Relaxed point defects in InGa3Se5 (P3m1)

Each is one defect in a periodic cell, named by the atoms that it adds and removes. Nearby atoms may have rearranged, and its site needn't be the most stable one. Unless it was free, the lattice is the bulk crystal's, which may come from another functional.

One interstitial In atom (Ga21In8Se35, charge +3), relaxed in r2SCAN+rVV10:
64
Lattice="-7.7036 6.6715 0 -9.6295 -3.3358 0 -1.9259 3.3358 17.5434" pbc="T T T"
Se -9.614 3.336 0.029
Ga -9.638 -1.103 0.949
Ga -15.402 2.22 0.94
Ga -5.777 -1.1 0.955
Ga -11.575 2.238 1.046
Ga -7.698 2.199 1.049
Ga -3.852 2.222 0.982
Ga -9.608 5.571 1.064
Se -9.705 -1.072 3.296
Se -5.671 -1.087 3.3
Se -15.409 2.108 3.283
Se -3.835 2.186 3.331
Se -7.689 2.131 3.404
Se -11.621 2.26 3.403
Se -9.55 5.575 3.422
In -15.399 4.421 4.606
In -13.508 0.999 5.022
In -9.726 1.122 5.022
In -7.697 4.309 5.05
In -5.699 1.086 5.062
In -1.97 1.142 5.086
In -11.457 4.482 5.074
Se -7.726 -0.102 6.372
Se -13.533 3.33 6.376
Se -7.656 6.65 6.384
Se -11.573 -0.006 6.515
Se -9.627 3.283 6.524
Se -5.784 3.293 6.508
Se -11.546 6.636 6.538
In -15.402 4.405 7.943
Se -11.519 2.226 9.662
Se -3.843 2.247 9.665
Se -7.689 2.279 9.654
Se -9.667 5.581 9.653
Se -13.548 5.552 9.843
Se -17.254 5.526 9.853
Se -5.765 5.674 9.872
Ga -13.388 1.099 10.83
Ga -9.591 1.2 10.821
Ga -5.794 1.23 10.831
Ga -11.529 4.411 10.824
Ga -7.802 4.468 10.822
Ga -9.702 7.747 10.833
Ga -15.402 4.496 11.167
Ga -9.632 1.134 13.267
Ga -5.78 1.139 13.271
Ga -11.567 4.477 13.267
Ga -7.71 4.484 13.264
Ga -3.86 4.473 13.268
Ga -9.636 7.801 13.273
Ga -15.404 4.476 13.544
Se -11.554 2.251 14.36
Se -7.699 2.256 14.36
Se -3.845 2.252 14.367
Se -5.772 5.522 14.445
Se -17.38 5.614 14.442
Se -9.625 5.576 14.372
Se -13.422 5.622 14.45
Se -9.623 3.347 17.461
Se -5.735 3.322 17.496
Se -1.935 3.331 17.478
Se -13.489 3.367 17.486
Se -7.714 6.641 17.483
Se -15.388 6.674 17.468

One interstitial In atom (Ga21In8Se35, charge -1), loosely relaxed in r2SCAN+rVV10:
64
Lattice="-7.7036 6.6715 0 -9.6295 -3.3358 0 -1.9259 3.3358 17.5434" pbc="T T T"
Se -11.552 -0.116 0.012
Se -5.634 3.244 0.033
Se -3.654 -0.092 0.076
Ga -11.694 2.115 0.851
Ga -7.625 2.116 0.945
Ga -5.7 -1.057 0.979
Ga -15.437 2.117 0.994
Ga -3.749 2.161 1.124
Ga -9.489 5.389 1.082
In -8.974 -1.528 1.202
Ga -9.615 0.818 2.505
Se -11.593 2.236 3.249
Se -5.919 -1.076 3.342
Se -7.679 2.272 3.359
Se -15.471 2.354 3.351
Se -9.578 5.718 3.415
Se -3.734 2.14 3.484
Se -9.912 -1.068 4.141
In -13.567 1.081 4.93
In -11.547 4.491 4.851
In -5.771 1.138 5.021
In -7.74 4.487 5.023
In -15.475 4.481 5.343
In -9.678 0.921 6.019
In -1.883 1.185 6.03
Se -13.399 3.297 6.371
Se -5.826 3.344 6.464
Se -9.698 3.434 6.495
Se -11.686 6.535 6.575
Se -7.453 -0.023 6.84
Se -7.589 6.468 6.854
Se -11.93 0.177 7.032
Se -7.669 2.192 9.717
Se -3.838 2.157 9.745
Se -17.291 5.516 9.74
Se -13.424 5.469 9.727
Se -9.599 5.508 9.741
Se -5.715 5.491 9.719
Se -11.511 2.2 9.763
Ga -5.768 1.029 10.807
Ga -13.443 1.054 10.847
Ga -9.589 1.082 10.844
Ga -15.363 4.378 10.826
Ga -7.667 4.41 10.834
Ga -9.605 7.737 10.836
Ga -11.517 4.404 10.885
Ga -5.751 1.036 13.222
Ga -9.59 1.057 13.267
Ga -15.357 4.381 13.256
Ga -11.527 4.397 13.305
Ga -7.656 4.405 13.264
Ga -3.805 4.395 13.273
Ga -9.593 7.745 13.256
Se -3.833 2.149 14.347
Se -7.64 2.158 14.347
Se -11.501 2.16 14.412
Se -17.269 5.498 14.362
Se -13.448 5.511 14.399
Se -9.577 5.534 14.372
Se -5.725 5.5 14.387
Se -9.157 3.513 17.135
Se -9.623 9.47 17.222
Se -11.568 6.534 17.539
Se -15.503 6.705 17.495

One interstitial In atom (Ga21In8Se35, charge -3), loosely relaxed in r2SCAN+rVV10:
64
Lattice="-7.7036 6.6715 0 -9.6295 -3.3358 0 -1.9259 3.3358 17.5434" pbc="T T T"
Se -9.628 -3.245 0.142
Se -3.892 0.202 0.141
Se -11.404 0.109 0.151
Se -13.521 3.53 0.155
Se -7.656 0.266 0.262
Ga -15.388 2.298 1.13
Ga -11.575 2.397 1.128
Ga -9.711 5.638 1.074
Ga -9.48 -0.964 1.204
Ga -5.819 -0.915 1.224
Ga -3.769 2.423 1.161
Ga -7.706 3.017 1.343
Se -9.57 5.46 3.424
Se -9.591 -1.125 3.549
Se -15.444 2.134 3.475
Se -11.458 2.157 3.457
Se -3.89 2.169 3.486
Se -5.768 -1.104 3.565
Se -7.65 1.984 3.752
In -13.456 1.024 5.112
In -1.919 1.019 5.088
In -11.546 4.351 5.104
In -7.688 4.236 5.244
In -15.404 4.345 5.199
In -9.518 1.035 5.446
In -5.851 1.056 5.509
Se -11.573 -0.115 6.596
Se -13.455 3.224 6.573
Se -7.74 6.548 6.563
Se -11.496 6.568 6.602
Se -9.704 3.322 6.723
Se -5.698 3.365 6.754
Se -7.693 -0.239 6.866
Se -4.018 2.2 9.682
Se -9.606 5.35 9.716
Se -17.287 5.498 9.698
Se -11.566 2.132 9.771
Se -7.716 2.119 9.77
Se -13.441 5.441 9.79
Se -5.771 5.487 9.756
Ga -9.751 7.695 10.577
Ga -9.669 1.01 10.886
Ga -5.843 0.986 10.876
Ga -13.473 1.051 10.928
Ga -15.468 4.312 10.925
Ga -11.548 4.347 10.896
Ga -7.621 4.37 10.975
Ga -2.117 2.632 12.571
In -8.365 6.786 12.641
Ga -9.615 1.064 13.317
Ga -11.451 4.339 13.328
Ga -13.438 7.667 13.313
Ga -7.596 4.125 13.437
Ga -15.306 4.406 13.357
Ga -4 4.492 13.367
Se -11.566 2.143 14.436
Se -3.902 2.224 14.369
Se -9.54 5.264 14.529
Se -13.334 5.464 14.46
Se -17.263 5.556 14.455
Se -7.61 1.975 14.562
Se -5.818 5.546 14.582
Se -11.907 6.932 17.367
Se -7.323 6.924 17.43

One interstitial In atom (Ga21In8Se35, charge +2, atomic moments summing to 0.7 μB), relaxed in r2SCAN+rVV10:
64
Lattice="-7.7036 6.6715 0 -9.6295 -3.3358 0 -1.9259 3.3358 17.5434" pbc="T T T"
Se -9.627 -3.259 0.007
Se -7.703 0.052 0.013
Se -3.856 0.085 0.033
Se -13.455 3.401 0.031
Se -9.639 3.394 0.013
Se -5.755 3.401 0.014
Se -11.546 0.065 0.065
Ga -15.408 2.302 1.041
Ga -7.702 2.295 1.032
Ga -9.633 5.624 1.041
Ga -9.625 -1.048 1.102
Ga -5.785 -1.042 1.074
Ga -11.554 2.294 1.12
Ga -3.855 2.3 1.123
Se -9.612 -1.092 3.447
Se -5.759 -1.024 3.42
Se -7.685 2.22 3.37
Se -15.307 2.348 3.378
Se -9.693 5.698 3.379
Se -11.487 2.34 3.463
Se -3.891 2.345 3.469
In -7.693 4.535 4.727
In -9.617 1.089 5.098
In -13.381 1.248 5.135
In -1.998 1.238 5.117
In -15.335 4.547 5.132
In -11.595 4.573 5.147
In -5.784 1.132 5.152
Se -9.603 3.398 6.427
Se -5.794 3.443 6.438
Se -7.711 6.725 6.433
Se -11.541 0.072 6.598
Se -7.713 0.072 6.589
Se -13.475 3.41 6.602
Se -11.55 6.753 6.596
In -7.724 4.539 8.036
Se -11.574 2.191 9.805
Se -3.84 2.195 9.811
Se -17.34 5.546 9.806
Se -13.496 5.543 9.819
Se -7.7 2.234 9.964
Se -9.622 5.514 10.026
Se -5.805 5.531 10.011
Ga -13.437 1.039 10.981
Ga -9.692 1.075 10.963
Ga -5.728 1.065 10.973
Ga -11.658 4.362 10.983
Ga -15.431 4.519 10.988
Ga -9.629 7.84 10.984
Ga -7.714 4.407 11.22
Ga -9.654 1.095 13.399
Ga -5.784 1.09 13.406
Ga -15.421 4.446 13.415
Ga -11.592 4.411 13.413
Ga -3.855 4.418 13.415
Ga -9.649 7.78 13.416
Ga -7.714 4.424 13.602
Se -11.557 2.201 14.529
Se -3.866 2.205 14.528
Se -17.342 5.549 14.517
Se -13.485 5.547 14.526
Se -9.679 5.561 14.544
Se -5.74 5.569 14.547
Se -7.708 2.158 14.556

One interstitial Ga atom (Ga22In7Se35, charge +1), relaxed in r2SCAN+rVV10:
64
Lattice="-7.7036 6.6715 0 -9.6295 -3.3358 0 -1.9259 3.3358 17.5434" pbc="T T T"
Se -11.56 0.018 0.01
Se -3.844 0.015 0.014
Se -0.01 0.007 0.007
Se -5.77 3.336 0.006
Se -9.627 3.351 0.014
Ga -5.791 -1.096 1.04
Ga -15.406 2.243 1.032
Ga -9.639 -1.104 1.053
Ga -11.552 2.238 1.087
Ga -7.713 2.244 1.074
Ga -3.857 2.236 1.082
Ga -9.644 5.564 1.097
Se -9.682 -1.065 3.384
Se -5.701 -1.061 3.37
Se -15.393 2.173 3.361
Se -7.688 2.199 3.408
Se -3.835 2.238 3.424
Se -11.566 2.27 3.426
Se -9.578 5.597 3.432
In -15.396 4.466 4.793
In -13.484 1.09 5.133
In -5.729 1.14 5.134
In -9.669 1.156 5.101
In -7.699 4.383 5.087
In -11.485 4.499 5.114
In -1.95 1.138 5.176
Se -7.71 -0.007 6.446
Se -13.495 3.381 6.443
Se -7.665 6.668 6.446
Se -11.551 0.022 6.566
Se -9.625 3.34 6.567
Se -5.782 3.346 6.563
Se -11.561 6.672 6.594
Ga -15.412 4.464 7.989
Se -11.561 2.209 9.827
Se -7.71 2.203 9.83
Se -3.858 2.217 9.823
Se -9.625 5.54 9.82
Se -5.775 5.535 9.949
Se -17.348 5.534 9.967
Se -13.475 5.543 9.955
Ga -13.453 1.072 10.975
Ga -9.649 1.148 10.971
Ga -5.786 1.151 10.972
Ga -11.517 4.411 10.973
Ga -7.746 4.406 10.967
Ga -9.7 7.735 10.974
Ga -15.414 4.429 11.099
Ga -9.647 1.119 13.4
Ga -5.799 1.124 13.398
Ga -11.555 4.42 13.403
Ga -7.736 4.422 13.395
Ga -3.843 4.429 13.401
Ga -9.658 7.759 13.404
Ga -15.42 4.445 13.497
Se -11.558 2.208 14.538
Se -7.715 2.209 14.531
Se -3.858 2.21 14.519
Se -9.634 5.542 14.527
Se -5.783 5.519 14.503
Se -17.365 5.566 14.523
Se -13.456 5.566 14.515
Se -9.638 3.35 17.541
Se -15.39 6.683 17.538

One interstitial Ga atom (Ga22In7Se35, charge +3), relaxed in r2SCAN+rVV10:
64
Lattice="-7.7036 6.6715 0 -9.6295 -3.3358 0 -1.9259 3.3358 17.5434" pbc="T T T"
Se -7.648 0.01 0.019
Se -3.849 -0.047 0.007
Se -13.502 3.372 0.019
Se -5.786 3.353 0.047
Se -7.696 6.647 0.05
Se -9.593 3.346 0.05
Ga -9.61 -1.099 0.992
Ga -11.568 2.237 0.988
Ga -3.849 2.205 0.982
Ga -5.769 -1.107 1.142
Ga -15.389 2.241 1.122
Ga -7.692 2.206 1.123
Ga -9.647 5.569 1.12
Se -3.847 2.086 3.339
Se -11.679 2.314 3.343
Se -9.482 -1.059 3.352
Se -5.772 -1.114 3.52
Se -15.46 2.186 3.487
Se -7.697 2.294 3.487
Se -9.554 5.519 3.486
In -9.778 1.21 4.848
In -13.509 0.931 4.874
In -1.762 1.171 4.864
In -5.819 1.137 5.129
In -15.41 4.372 5.147
In -11.494 4.47 5.134
In -7.705 4.435 5.415
Se -11.568 -0.015 6.395
Se -9.683 3.201 6.587
Se -5.662 3.334 6.594
Se -7.79 6.756 6.588
Se -7.699 -0.04 6.675
Se -13.465 3.335 6.698
Se -11.572 6.679 6.672
Ga -13.482 5.549 7.663
Se -9.665 -1.108 9.739
Se -11.535 2.207 9.747
Se -7.715 2.25 9.732
Se -3.843 2.264 9.743
Se -9.615 5.571 9.734
Se -5.787 5.556 9.736
Se -13.482 5.566 10.059
Ga -13.487 1.146 10.884
Ga -9.621 1.1 10.879
Ga -5.787 1.324 10.92
Ga -15.596 4.357 10.926
Ga -11.391 4.354 10.927
Ga -7.717 4.46 10.873
Ga -9.664 7.79 10.879
Ga -9.634 1.115 13.317
Ga -5.784 1.154 13.345
Ga -7.718 4.46 13.316
Ga -3.855 4.466 13.322
Ga -9.645 7.792 13.317
Ga -15.441 4.447 13.351
Ga -11.54 4.445 13.353
Se -11.545 2.227 14.45
Se -7.71 2.237 14.437
Se -3.844 2.244 14.442
Se -17.343 5.569 14.444
Se -13.481 5.576 14.396
Se -9.625 5.576 14.446
Se -5.78 5.561 14.443
Se -13.469 3.338 17.508

One interstitial Ga atom (Ga22In7Se35, charge -1), relaxed in r2SCAN+rVV10:
64
Lattice="-7.7036 6.6715 0 -9.6295 -3.3358 0 -1.9259 3.3358 17.5434" pbc="T T T"
Se -7.511 0.133 0.009
Se -13.447 3.428 0.007
Se -9.632 3.553 0.113
Se -3.733 0.284 0.166
Ga -15.465 2.262 0.831
Ga -9.549 -0.895 0.853
Ga -5.584 -0.96 1.038
Ga -11.524 2.268 1.01
Ga -7.699 2.378 1.068
Ga -9.631 5.77 1.18
Ga -3.732 2.911 1.291
Se -9.782 -1.154 3.182
Se -15.423 2.03 3.194
Se -5.773 -1.117 3.385
Se -11.665 2.112 3.38
Se -7.65 2.152 3.42
Se -9.658 5.581 3.552
Se -3.969 1.928 3.723
Ga -15.502 4.341 3.86
In -9.64 1.014 4.963
In -11.661 4.313 5.149
In -7.779 4.34 5.115
In -13.491 0.86 5.186
In -2.114 0.96 5.478
In -5.756 1.076 5.523
In -15.493 4.333 6.357
Se -9.706 3.191 6.506
Se -11.448 -0.066 6.618
Se -5.885 3.407 6.712
Se -7.842 0.181 6.839
Se -13.326 3.025 6.794
Se -11.677 6.381 6.853
Se -7.99 6.354 6.918
Se -3.883 2.168 9.732
Se -11.576 2.155 9.776
Se -7.75 2.208 9.758
Se -17.375 5.486 9.776
Se -13.552 5.491 9.793
Se -9.692 5.487 9.814
Se -5.82 5.504 9.794
Ga -5.834 1.083 10.84
Ga -9.655 1.055 10.862
Ga -15.474 4.384 10.909
Ga -11.626 4.376 10.891
Ga -7.759 4.399 10.909
Ga -3.888 4.383 10.867
Ga -9.692 7.729 10.881
Ga -9.657 1.06 13.282
Ga -5.83 1.092 13.265
Ga -15.468 4.395 13.325
Ga -11.624 4.392 13.31
Ga -7.755 4.413 13.334
Ga -3.903 4.391 13.299
Ga -9.702 7.737 13.315
Se -11.578 2.159 14.393
Se -7.733 2.179 14.419
Se -3.908 2.181 14.426
Se -17.384 5.523 14.415
Se -9.698 5.511 14.425
Se -5.805 5.513 14.443
Se -13.535 5.557 14.38
Se -13.073 3.657 17.169
Se -7.901 6.778 17.339
Se -11.59 0.154 17.512

One interstitial Ga atom (Ga22In7Se35, charge -3), loosely relaxed in r2SCAN+rVV10:
64
Lattice="-7.7036 6.6715 0 -9.6295 -3.3358 0 -1.9259 3.3358 17.5434" pbc="T T T"
Se -0.6 0.018 0.004
Se -7.165 -2.357 0.054
Se -4.279 0.326 0.099
Se -5.558 3.881 0.1
Se -11.519 0.098 0.232
Se -8.13 0.807 0.47
Ga -9.541 -1.211 1.063
Ga -3.92 2.477 1.108
Ga -10.165 5.738 1.106
Ga -6.277 -0.454 1.22
Ga -11.92 2.243 1.433
Ga -8.021 3.421 1.429
Ga -14.358 2.422 1.492
Se -9.652 5.487 3.434
Se -9.564 -1.106 3.478
Se -5.772 -1.091 3.466
Se -3.881 2.273 3.482
Se -15.443 2.164 3.565
Se -11.341 2.141 3.723
Se -7.669 2.213 3.838
In -1.872 1.049 4.976
In -15.365 4.379 5.107
In -13.43 1.114 5.215
In -11.463 4.404 5.2
In -5.768 1.049 5.309
In -9.484 1.06 5.502
In -7.623 4.212 5.58
Se -11.516 -0.164 6.624
Se -11.457 6.639 6.595
Se -7.698 6.605 6.575
Se -13.435 3.339 6.653
Se -7.603 -0.208 6.811
Se -5.564 3.242 6.859
Se -9.691 3.297 6.916
Se -11.434 2.018 9.641
Se -9.465 5.41 9.639
Se -7.566 2.058 9.67
Se -3.711 2.055 9.686
Se -17.21 5.395 9.686
Se -13.309 5.393 9.663
Se -5.633 5.386 9.675
Ga -11.378 4.25 10.723
Ga -15.264 4.284 10.731
Ga -13.347 0.939 10.801
Ga -5.646 0.94 10.773
Ga -9.509 0.956 10.771
Ga -7.575 4.284 10.778
Ga -9.513 7.6 10.785
Ga -15.254 4.266 13.148
Ga -11.321 4.253 13.146
Ga -9.503 0.983 13.2
Ga -7.549 4.302 13.218
Ga -3.699 4.291 13.242
Ga -13.326 7.637 13.194
Ga -9.544 7.602 13.204
Se -13.267 5.358 14.215
Se -7.547 2.057 14.33
Se -17.19 5.4 14.259
Se -5.617 5.424 14.344
Se -11.393 2.075 14.364
Se -3.721 2.057 14.36
Se -9.462 5.393 14.358
Ga -15.185 5.747 16.431
Se -12.521 6.968 17.536

One interstitial Ga atom (Ga22In7Se35, charge +2, atomic moments summing to 0.7 μB), relaxed in r2SCAN+rVV10:
64
Lattice="-7.7036 6.6715 0 -9.6295 -3.3358 0 -1.9259 3.3358 17.5434" pbc="T T T"
Se -9.639 -3.323 0.031
Se -11.569 0.043 0.046
Se -7.702 0.022 0.026
Se -3.825 0.014 0.044
Se -5.782 3.335 0.04
Se -13.47 3.351 0.024
Se -9.623 3.354 0.097
Ga -9.643 -1.091 1.06
Ga -5.777 -1.089 1.06
Ga -15.41 2.244 1.057
Ga -7.705 2.23 1.13
Ga -3.859 2.241 1.103
Ga -11.572 2.254 1.14
Ga -9.626 5.585 1.144
Se -5.687 -1.055 3.402
Se -9.69 -1.045 3.402
Se -15.403 2.163 3.397
Se -7.69 2.185 3.478
Se -3.841 2.235 3.451
Se -11.59 2.278 3.493
Se -9.568 5.605 3.494
In -15.399 4.468 4.755
In -9.685 1.152 5.14
In -7.702 4.376 5.133
In -13.5 1.072 5.163
In -5.72 1.126 5.171
In -1.949 1.165 5.189
In -11.481 4.504 5.162
Se -7.717 -0.064 6.503
Se -13.54 3.393 6.504
Se -7.643 6.692 6.502
Se -11.561 0.028 6.611
Se -9.629 3.331 6.612
Se -5.793 3.337 6.602
Se -11.545 6.674 6.623
Ga -15.417 4.44 7.932
Se -11.551 2.198 9.778
Se -7.705 2.225 9.779
Se -3.853 2.213 9.781
Se -9.643 5.535 9.769
Se -17.288 5.507 9.904
Se -13.522 5.518 9.89
Se -5.771 5.585 9.881
Ga -13.449 1.076 10.922
Ga -9.629 1.14 10.914
Ga -5.796 1.147 10.917
Ga -11.538 4.4 10.918
Ga -7.751 4.431 10.917
Ga -9.684 7.727 10.919
Ga -15.407 4.421 11.12
Ga -9.638 1.095 13.351
Ga -5.789 1.105 13.351
Ga -11.571 4.429 13.356
Ga -7.721 4.432 13.351
Ga -3.857 4.426 13.355
Ga -9.643 7.766 13.354
Ga -15.416 4.443 13.514
Se -11.554 2.204 14.462
Se -7.707 2.206 14.462
Se -3.852 2.204 14.465
Se -9.634 5.542 14.461
Se -5.778 5.511 14.488
Se -17.37 5.566 14.51
Se -13.449 5.573 14.505

One interstitial Se atom (Ga21In7Se36, charge +2), relaxed in r2SCAN+rVV10:
64
Lattice="-7.7036 6.6715 0 -9.6295 -3.3358 0 -1.9259 3.3358 17.5434" pbc="T T T"
Se -7.707 -0.045 0.002
Se -9.607 3.31 0.018
Se -7.767 6.605 0.026
Se -3.861 -0.1 0.062
Ga -11.583 2.182 0.938
Ga -9.65 -1.156 1.005
Ga -15.428 2.18 0.99
Ga -3.883 2.169 1.019
Ga -5.822 -1.145 1.125
Ga -7.719 2.16 1.088
Ga -9.661 5.489 1.185
Se -3.817 1.99 3.35
Se -15.487 2.115 3.336
Se -11.719 2.36 3.272
Se -9.737 -1.143 3.353
Se -7.661 2.229 3.435
Se -5.745 -1.107 3.487
Se -9.587 5.546 3.535
In -13.523 0.883 4.744
In -9.804 1.211 4.692
In -15.457 4.388 4.799
In -5.772 1.096 5.211
In -1.898 1.113 5.347
In -7.712 4.445 5.299
In -11.43 4.478 5.26
Se -11.553 0.177 6.391
Se -13.458 3.2 6.41
Se -7.806 0.009 6.542
Se -5.673 3.362 6.516
Se -9.566 3.131 6.554
Se -7.547 6.75 6.57
Se -11.538 6.67 6.678
Se -14.203 5.088 7.792
Se -11.564 2.25 9.834
Se -7.729 2.25 9.829
Se -3.874 2.273 9.84
Se -9.645 5.585 9.835
Se -17.362 5.57 9.856
Se -5.8 5.587 9.867
Se -13.519 5.597 10.325
Ga -9.652 1.123 10.958
Ga -13.499 1.156 10.971
Ga -5.81 1.33 11.045
Ga -11.439 4.389 11.038
Ga -7.738 4.468 10.958
Ga -9.68 7.812 10.964
Ga -15.587 4.387 11.092
Ga -9.667 1.127 13.398
Ga -7.749 4.466 13.398
Ga -3.883 4.464 13.406
Ga -9.679 7.798 13.4
Ga -5.814 1.174 13.46
Ga -15.5 4.424 13.5
Ga -11.556 4.441 13.46
Se -11.579 2.217 14.543
Se -3.863 2.249 14.54
Se -7.754 2.254 14.53
Se -13.51 5.575 14.484
Se -9.643 5.587 14.542
Se -5.809 5.524 14.557
Se -17.403 5.588 14.55
Se -13.505 3.274 17.498
Se -7.731 6.606 17.527
Se -15.447 6.677 17.516

One interstitial Se atom (Ga21In7Se36, charge +4), loosely relaxed in r2SCAN+rVV10:
64
Lattice="-7.7036 6.6715 0 -9.6295 -3.3358 0 -1.9259 3.3358 17.5434" pbc="T T T"
Se -11.593 0.012 0.046
Se -7.749 -0.019 0.009
Se -3.838 -0.036 0.025
Se -13.517 3.298 0.008
Se -5.827 3.279 0.034
Se -7.743 6.643 0.022
Se -9.661 3.318 0.125
Ga -9.679 -1.139 1.049
Ga -5.812 -1.129 1
Ga -15.454 2.186 1.037
Ga -11.622 2.223 1.132
Ga -7.743 2.171 1.122
Ga -3.889 2.191 1.063
Ga -9.643 5.553 1.144
Se -9.723 -1.072 3.422
Se -5.663 -1.058 3.362
Se -15.453 2.117 3.402
Se -3.842 2.212 3.427
Se -7.727 2.089 3.493
Se -11.678 2.266 3.513
Se -9.56 5.604 3.524
In -15.374 4.469 4.628
In -9.79 1.141 5.095
In -5.678 1.102 5.105
In -7.724 4.284 5.079
In -11.461 4.505 5.115
In -13.576 1.009 5.164
In -1.987 1.184 5.212
Se -13.628 3.404 6.49
Se -7.76 -0.093 6.554
Se -11.617 0.044 6.636
Se -9.66 3.292 6.61
Se -5.857 3.27 6.613
Se -11.566 6.634 6.635
Se -7.705 6.636 6.61
Se -15.529 4.457 7.883
Se -11.565 2.197 9.716
Se -7.721 2.229 9.721
Se -3.876 2.213 9.719
Se -9.685 5.524 9.721
Se -17.285 5.492 9.914
Se -13.557 5.517 9.857
Se -5.791 5.617 9.868
Ga -13.448 1.069 10.862
Ga -9.638 1.168 10.859
Ga -5.818 1.162 10.868
Ga -11.563 4.382 10.873
Ga -7.786 4.432 10.86
Ga -9.736 7.702 10.863
Ga -15.397 4.424 11.143
Ga -9.664 1.073 13.314
Ga -5.811 1.076 13.307
Ga -11.6 4.433 13.321
Ga -7.722 4.442 13.304
Ga -3.896 4.432 13.311
Ga -9.647 7.769 13.318
Ga -15.422 4.437 13.531
Se -11.581 2.196 14.398
Se -7.729 2.205 14.385
Se -3.874 2.202 14.389
Se -9.645 5.538 14.396
Se -5.796 5.496 14.478
Se -17.392 5.563 14.483
Se -13.455 5.573 14.498

One interstitial Se atom (Ga21In7Se36, charge -2), loosely relaxed in r2SCAN+rVV10:
64
Lattice="-7.7036 6.6715 0 -9.6295 -3.3358 0 -1.9259 3.3358 17.5434" pbc="T T T"
Se -11.393 -0.215 0.094
Se -4.167 0.047 0.085
Se -5.601 3.654 0.111
Se -8.315 6.319 0.142
Se -12.71 3.168 0.238
Se -9.569 3.465 0.257
Se -7.883 0.765 0.385
Ga -9.683 -1.604 1.105
Ga -6.229 -0.77 1.089
Ga -3.837 2.275 1.071
Ga -14.786 2.49 1.143
Ga -11.095 1.886 1.276
Ga -7.529 2.853 1.345
Ga -10.171 5.539 1.299
Se -9.638 -1.109 3.424
Se -5.777 -1.088 3.41
Se -15.386 2.216 3.415
Se -3.844 2.247 3.432
Se -11.408 2.158 3.616
Se -9.715 5.51 3.605
Se -7.704 2.423 3.673
In -15.408 4.435 4.98
In -13.492 1.123 5.138
In -5.793 1.089 5.125
In -1.921 1.107 5.107
In -11.529 4.476 5.297
In -9.686 1.128 5.392
In -7.699 4.361 5.511
Se -7.708 -0.064 6.58
Se -13.525 3.351 6.567
Se -11.584 6.731 6.634
Se -7.679 6.703 6.58
Se -11.635 -0.083 6.659
Se -5.664 3.273 6.7
Se -9.698 3.328 6.858
Se -11.569 2.182 9.734
Se -7.697 2.194 9.723
Se -3.851 2.191 9.736
Se -17.331 5.534 9.728
Se -13.479 5.526 9.712
Se -9.625 5.547 9.726
Se -5.777 5.531 9.722
Ga -13.502 1.075 10.846
Ga -9.635 1.086 10.834
Ga -5.786 1.073 10.832
Ga -15.411 4.421 10.83
Ga -11.559 4.417 10.823
Ga -7.714 4.423 10.829
Ga -9.637 7.764 10.845
Ga -9.638 1.081 13.267
Ga -5.783 1.07 13.26
Ga -15.409 4.424 13.265
Ga -11.564 4.42 13.258
Ga -7.721 4.421 13.264
Ga -3.866 4.41 13.278
Ga -9.634 7.755 13.274
Se -11.553 2.193 14.384
Se -7.699 2.191 14.38
Se -3.863 2.182 14.391
Se -17.325 5.532 14.391
Se -13.467 5.521 14.394
Se -9.631 5.533 14.394
Se -5.784 5.535 14.388
Se -9.622 1.11 17.397

One interstitial Se atom (Ga21In7Se36, charge -4), relaxed in r2SCAN+rVV10:
64
Lattice="-7.7036 6.6715 0 -9.6295 -3.3358 0 -1.9259 3.3358 17.5434" pbc="T T T"
Se -10.97 0.238 0.015
Se -9.643 -3.083 0.202
Se -9.797 3.586 0.182
Se -7.5 0.18 0.303
Se -3.79 0.368 0.285
Se -13.529 3.589 0.288
Ga -15.511 2.308 1.123
Ga -11.631 2.284 1.132
Ga -3.837 3.074 1.154
Ga -9.674 5.82 1.215
Ga -9.423 -0.902 1.332
Ga -5.577 -0.859 1.336
Ga -7.894 2.462 1.281
Se -15.376 2.18 3.491
Se -11.566 2.162 3.507
Se -9.619 -1.159 3.65
Se -7.687 2.164 3.601
Se -9.632 5.602 3.572
Se -5.753 -1.026 3.686
Se -3.839 2.069 3.737
In -7.701 4.398 5.142
In -13.452 0.948 5.223
In -15.408 4.391 5.242
In -11.577 4.372 5.193
In -9.595 1.05 5.26
In -5.67 1.094 5.511
In -2.034 1.07 5.46
Se -13.499 3.214 6.621
Se -9.64 3.301 6.63
Se -7.699 -0.077 6.741
Se -7.706 6.587 6.663
Se -11.497 -0.002 6.794
Se -5.833 3.393 6.765
Se -11.557 6.457 6.891
Se -7.72 2.127 9.526
Se -3.849 2.14 9.53
Se -11.565 2.166 9.519
Se -9.606 5.469 9.551
Se -17.295 5.417 9.823
Se -13.531 5.435 9.826
Se -5.767 5.546 9.806
Ga -13.427 1 10.687
Ga -9.671 1.078 10.67
Ga -5.792 1.098 10.688
Ga -11.493 4.34 10.705
Ga -7.741 4.315 10.689
Ga -9.707 7.654 10.718
Ga -15.415 4.364 11.174
Ga -9.787 1.093 13.075
Ga -5.761 1.128 13.099
Ga -7.705 4.2 13.088
Ga -3.784 4.297 13.098
Ga -11.406 4.426 13.103
Ga -9.773 7.658 13.128
Ga -15.42 4.36 13.697
Se -17.655 5.621 14.148
Se -13.18 5.648 14.15
Se -7.786 2.021 14.246
Se -5.763 5.143 14.161
Se -11.601 2.236 14.26
Se -3.886 2.155 14.302
Se -9.486 5.442 14.266
Se -15.392 4.403 16.062
Se -8.238 6.916 17.516
